Relaxed crystal structures

ZnGeO3 (Pmma), relaxed in r2SCAN:
{"group": "Pmma", "cell": {"a": 8.324, "b": 2.991, "c": 4.756}, "sites": [["Zn", "2c", 0, 0, 0.5], ["Ge", "2f", 0.25, 0.5, 0.0523], ["O", "2e", 0.25, 0, 0.8385], ["O", "4j", 0.0823, 0.5, 0.2683]]}

MgGeO3 (Pmma), relaxed in r2SCAN:
{"group": "Pmma", "cell": {"a": 8.165, "b": 2.983, "c": 4.701}, "sites": [["Mg", "2c", 0, 0, 0.5], ["Ge", "2f", 0.25, 0.5, 0.0413], ["O", "2e", 0.25, 0, 0.8178], ["O", "4j", 0.0824, 0.5, 0.2636]]}

CdPtO3 (Cmcm), relaxed in r2SCAN:
{"group": "Cmcm", "cell": {"a": 3.113, "b": 9.994, "c": 7.297}, "sites": [["Cd", "4c", 0, 0.2527, 0.25], ["Pt", "4a", 0, 0, 0], ["O", "4c", 0, 0.9168, 0.25], ["O", "8f", 0, 0.6281, 0.4548]]}

PbPtO3 (Cmcm), relaxed in r2SCAN:
{"group": "Cmcm", "cell": {"a": 3.224, "b": 10.76, "c": 7.554}, "sites": [["Pb", "4c", 0, 0.2664, 0.25], ["Pt", "4a", 0, 0, 0], ["O", "4c", 0, 0.9307, 0.25], ["O", "8f", 0, 0.616, 0.4668]]}

PbPtO3 (R-3), relaxed in r2SCAN:
{"group": "R-3", "cell": {"a": 5.309, "c": 20.36}, "sites": [["Pb", "6c", 0, 0, 0.3912], ["Pt", "6c", 0, 0, 0.1667], ["O", "18f", 0.3333, 0.0304, 0.2202]]}

PbPtO3 (Pnma), relaxed in r2SCAN:
{"group": "Pnma", "cell": {"a": 7.246, "b": 3.221, "c": 11.825}, "sites": [["Pt", "4c", 0.166, 0.25, 0.0495], ["Pb", "4c", 0.536, 0.75, 0.1753], ["O", "4c", 0.0021, 0.75, 0.093], ["O", "4c", 0.3222, 0.75, 0.0047], ["O", "4c", 0.3066, 0.25, 0.1932]]}

KBiO3 (Cmcm), relaxed in r2SCAN:
{"group": "Cmcm", "cell": {"a": 3.215, "b": 11.996, "c": 7.872}, "sites": [["K", "4c", 0, 0.2563, 0.25], ["Bi", "4a", 0, 0, 0], ["O", "4c", 0, 0.9387, 0.25], ["O", "8f", 0, 0.6136, 0.4522]]}
